Relaxed structures from a DFT study of RuAl (Pm-3m); in shear on (123) along [-1-11]

They can include metastable forms, forms that only their symmetry keeps from distorting, and reference structures, such as a clean host or a free molecule. Many lattices were held, and may come from another functional.

The crystal (RuAl), relaxed in r2SCAN with its shear strain held at 1.4% and its other strains free:
{"group": "P-1", "cell": {"a": 2.967, "b": 2.974, "c": 3.003, "alpha": 90.18, "beta": 90.08, "gamma": 90.28}, "sites": [["Al", "1h", 0.5, 0.5, 0.5], ["Ru", "1a", 0, 0, 0]]}

The crystal (RuAl), relaxed in r2SCAN with its shear strain held at 3.5% and its other strains free:
{"group": "P-1", "cell": {"a": 2.946, "b": 2.963, "c": 3.037, "alpha": 90.43, "beta": 90.17, "gamma": 90.71}, "sites": [["Al", "1h", 0.5, 0.5, 0.5], ["Ru", "1a", 0, 0, 0]]}

The crystal (RuAl), relaxed in r2SCAN with its shear strain held at 7% and its other strains free:
{"group": "P-1", "cell": {"a": 2.914, "b": 2.944, "c": 3.096, "alpha": 90.77, "beta": 90.22, "gamma": 91.42}, "sites": [["Al", "1h", 0.5, 0.5, 0.5], ["Ru", "1a", 0, 0, 0]]}

The crystal (RuAl), relaxed in r2SCAN with its shear strain held at 10.5% and its other strains free:
{"group": "P-1", "cell": {"a": 2.885, "b": 2.925, "c": 3.157, "alpha": 91.07, "beta": 90.17, "gamma": 92.19}, "sites": [["Al", "1h", 0.5, 0.5, 0.5], ["Ru", "1a", 0, 0, 0]]}

The crystal (RuAl), relaxed in r2SCAN with its shear strain held at 14% and its other strains free:
{"group": "P-1", "cell": {"a": 2.858, "b": 2.905, "c": 3.22, "alpha": 91.3, "beta": 90.0, "gamma": 92.96}, "sites": [["Al", "1h", 0.5, 0.5, 0.5], ["Ru", "1a", 0, 0, 0]]}

The crystal (RuAl), relaxed in r2SCAN with its shear strain held at 17.5% and its other strains free:
{"group": "P-1", "cell": {"a": 2.836, "b": 2.886, "c": 3.284, "alpha": 88.51, "beta": 89.77, "gamma": 86.17}, "sites": [["Al", "1h", 0.5, 0.5, 0.5], ["Ru", "1a", 0, 0, 0]]}

The crystal (RuAl), relaxed in r2SCAN with its shear strain held at 21% and its other strains free:
{"group": "P-1", "cell": {"a": 2.815, "b": 2.868, "c": 3.348, "alpha": 88.36, "beta": 89.46, "gamma": 85.22}, "sites": [["Al", "1h", 0.5, 0.5, 0.5], ["Ru", "1a", 0, 0, 0]]}

The crystal (RuAl), relaxed in r2SCAN with its shear strain held at 28% and its other strains free:
{"group": "P-1", "cell": {"a": 2.776, "b": 2.826, "c": 3.489, "alpha": 88.4, "beta": 88.92, "gamma": 83.79}, "sites": [["Al", "1h", 0.5, 0.5, 0.5], ["Ru", "1a", 0, 0, 0]]}

The crystal (RuAl), relaxed in r2SCAN with its shear strain held at 26.25% and its other strains free:
{"group": "P-1", "cell": {"a": 2.788, "b": 2.84, "c": 3.448, "alpha": 88.27, "beta": 88.97, "gamma": 83.9}, "sites": [["Al", "1h", 0.5, 0.5, 0.5], ["Ru", "1a", 0, 0, 0]]}

The crystal (RuAl), relaxed in r2SCAN with its shear strain held at 24.5% and its other strains free:
{"group": "P-1", "cell": {"a": 2.798, "b": 2.851, "c": 3.412, "alpha": 88.23, "beta": 89.1, "gamma": 84.19}, "sites": [["Al", "1h", 0.5, 0.5, 0.5], ["Ru", "1a", 0, 0, 0]]}

The crystal (RuAl), relaxed in PBEsol with its shear strain held at 1.4% and its other strains free:
{"group": "P-1", "cell": {"a": 2.962, "b": 2.97, "c": 2.999, "alpha": 90.17, "beta": 90.08, "gamma": 90.27}, "sites": [["Al", "1h", 0.5, 0.5, 0.5], ["Ru", "1a", 0, 0, 0]]}

The crystal (RuAl), relaxed in PBEsol with its shear strain held at 3.5% and its other strains free:
{"group": "P-1", "cell": {"a": 2.942, "b": 2.959, "c": 3.033, "alpha": 90.41, "beta": 90.17, "gamma": 90.68}, "sites": [["Al", "1h", 0.5, 0.5, 0.5], ["Ru", "1a", 0, 0, 0]]}

The crystal (RuAl), relaxed in PBEsol with its shear strain held at 7% and its other strains free:
{"group": "P-1", "cell": {"a": 2.909, "b": 2.94, "c": 3.093, "alpha": 90.73, "beta": 90.21, "gamma": 91.37}, "sites": [["Al", "1h", 0.5, 0.5, 0.5], ["Ru", "1a", 0, 0, 0]]}

The crystal (RuAl), relaxed in PBEsol with its shear strain held at 10.5% and its other strains free:
{"group": "P-1", "cell": {"a": 2.879, "b": 2.92, "c": 3.155, "alpha": 91.0, "beta": 90.15, "gamma": 92.09}, "sites": [["Al", "1h", 0.5, 0.5, 0.5], ["Ru", "1a", 0, 0, 0]]}

The crystal (RuAl), relaxed in PBEsol with its shear strain held at 14% and its other strains free:
{"group": "P-1", "cell": {"a": 2.853, "b": 2.9, "c": 3.219, "alpha": 91.22, "beta": 90.02, "gamma": 92.82}, "sites": [["Al", "1h", 0.5, 0.5, 0.5], ["Ru", "1a", 0, 0, 0]]}

The crystal (RuAl), relaxed in PBEsol with its shear strain held at 17.5% and its other strains free:
{"group": "P-1", "cell": {"a": 2.829, "b": 2.88, "c": 3.284, "alpha": 88.6, "beta": 89.8, "gamma": 86.4}, "sites": [["Al", "1h", 0.5, 0.5, 0.5], ["Ru", "1a", 0, 0, 0]]}

The crystal (RuAl), relaxed in PBEsol with its shear strain held at 21% and its other strains free:
{"group": "P-1", "cell": {"a": 2.807, "b": 2.862, "c": 3.349, "alpha": 88.45, "beta": 89.52, "gamma": 85.52}, "sites": [["Al", "1h", 0.5, 0.5, 0.5], ["Ru", "1a", 0, 0, 0]]}

The crystal (RuAl), relaxed in PBEsol with its shear strain held at 24.5% and its other strains free:
{"group": "P-1", "cell": {"a": 2.787, "b": 2.839, "c": 3.42, "alpha": 88.46, "beta": 89.25, "gamma": 84.88}, "sites": [["Al", "1h", 0.5, 0.5, 0.5], ["Ru", "1a", 0, 0, 0]]}

The crystal (RuAl), relaxed in PBEsol with its shear strain held at 28% and its other strains free:
{"group": "P-1", "cell": {"a": 2.762, "b": 2.812, "c": 3.501, "alpha": 88.69, "beta": 89.17, "gamma": 84.72}, "sites": [["Al", "1h", 0.5, 0.5, 0.5], ["Ru", "1a", 0, 0, 0]]}

The crystal (RuAl), relaxed in PBEsol with its shear strain held at 22.54% and its other strains free:
{"group": "P-1", "cell": {"a": 2.799, "b": 2.853, "c": 3.378, "alpha": 88.41, "beta": 89.37, "gamma": 85.13}, "sites": [["Al", "1h", 0.5, 0.5, 0.5], ["Ru", "1a", 0, 0, 0]]}

The crystal (RuAl), relaxed in RPBE with its shear strain held at 1.4% and its other strains free:
{"group": "P-1", "cell": {"a": 3.006, "b": 3.013, "c": 3.043, "alpha": 90.18, "beta": 90.08, "gamma": 90.28}, "sites": [["Al", "1h", 0.5, 0.5, 0.5], ["Ru", "1a", 0, 0, 0]]}

The crystal (RuAl), relaxed in RPBE with its shear strain held at 3.5% and its other strains free:
{"group": "P-1", "cell": {"a": 2.985, "b": 3.002, "c": 3.077, "alpha": 90.42, "beta": 90.17, "gamma": 90.69}, "sites": [["Al", "1h", 0.5, 0.5, 0.5], ["Ru", "1a", 0, 0, 0]]}

The crystal (RuAl), relaxed in RPBE with its shear strain held at 7% and its other strains free:
{"group": "P-1", "cell": {"a": 2.952, "b": 2.983, "c": 3.138, "alpha": 90.76, "beta": 90.22, "gamma": 91.39}, "sites": [["Al", "1h", 0.5, 0.5, 0.5], ["Ru", "1a", 0, 0, 0]]}

The crystal (RuAl), relaxed in RPBE with its shear strain held at 10.5% and its other strains free:
{"group": "P-1", "cell": {"a": 2.922, "b": 2.963, "c": 3.2, "alpha": 91.04, "beta": 90.16, "gamma": 92.12}, "sites": [["Al", "1h", 0.5, 0.5, 0.5], ["Ru", "1a", 0, 0, 0]]}

The crystal (RuAl), relaxed in RPBE with its shear strain held at 14% and its other strains free:
{"group": "P-1", "cell": {"a": 2.895, "b": 2.943, "c": 3.265, "alpha": 91.26, "beta": 90.01, "gamma": 92.87}, "sites": [["Al", "1h", 0.5, 0.5, 0.5], ["Ru", "1a", 0, 0, 0]]}

The crystal (RuAl), relaxed in RPBE with its shear strain held at 17.5% and its other strains free:
{"group": "P-1", "cell": {"a": 2.871, "b": 2.923, "c": 3.331, "alpha": 88.55, "beta": 89.78, "gamma": 86.33}, "sites": [["Al", "1h", 0.5, 0.5, 0.5], ["Ru", "1a", 0, 0, 0]]}

The crystal (RuAl), relaxed in RPBE with its shear strain held at 21% and its other strains free:
{"group": "P-1", "cell": {"a": 2.85, "b": 2.905, "c": 3.396, "alpha": 88.39, "beta": 89.48, "gamma": 85.43}, "sites": [["Al", "1h", 0.5, 0.5, 0.5], ["Ru", "1a", 0, 0, 0]]}

The crystal (RuAl), relaxed in RPBE with its shear strain held at 24.5% and its other strains free:
{"group": "P-1", "cell": {"a": 2.831, "b": 2.885, "c": 3.466, "alpha": 88.33, "beta": 89.13, "gamma": 84.62}, "sites": [["Al", "1h", 0.5, 0.5, 0.5], ["Ru", "1a", 0, 0, 0]]}

The crystal (RuAl), relaxed in RPBE with its shear strain held at 28% and its other strains free:
{"group": "P-1", "cell": {"a": 2.805, "b": 2.856, "c": 3.549, "alpha": 88.59, "beta": 89.07, "gamma": 84.52}, "sites": [["Al", "1h", 0.5, 0.5, 0.5], ["Ru", "1a", 0, 0, 0]]}

The crystal (RuAl), relaxed in RPBE with its shear strain held at 26.25% and its other strains free:
{"group": "P-1", "cell": {"a": 2.818, "b": 2.87, "c": 3.507, "alpha": 88.45, "beta": 89.09, "gamma": 84.57}, "sites": [["Al", "1h", 0.5, 0.5, 0.5], ["Ru", "1a", 0, 0, 0]]}

The crystal (RuAl), relaxed in RPBE with its shear strain held at 25.38% and its other strains free:
{"group": "P-1", "cell": {"a": 2.824, "b": 2.877, "c": 3.487, "alpha": 88.41, "beta": 89.13, "gamma": 84.62}, "sites": [["Al", "1h", 0.5, 0.5, 0.5], ["Ru", "1a", 0, 0, 0]]}

The crystal (RuAl), relaxed in RPBE with its shear strain held at 22.88% and its other strains free:
{"group": "P-1", "cell": {"a": 2.84, "b": 2.895, "c": 3.432, "alpha": 88.33, "beta": 89.29, "gamma": 84.95}, "sites": [["Al", "1h", 0.5, 0.5, 0.5], ["Ru", "1a", 0, 0, 0]]}
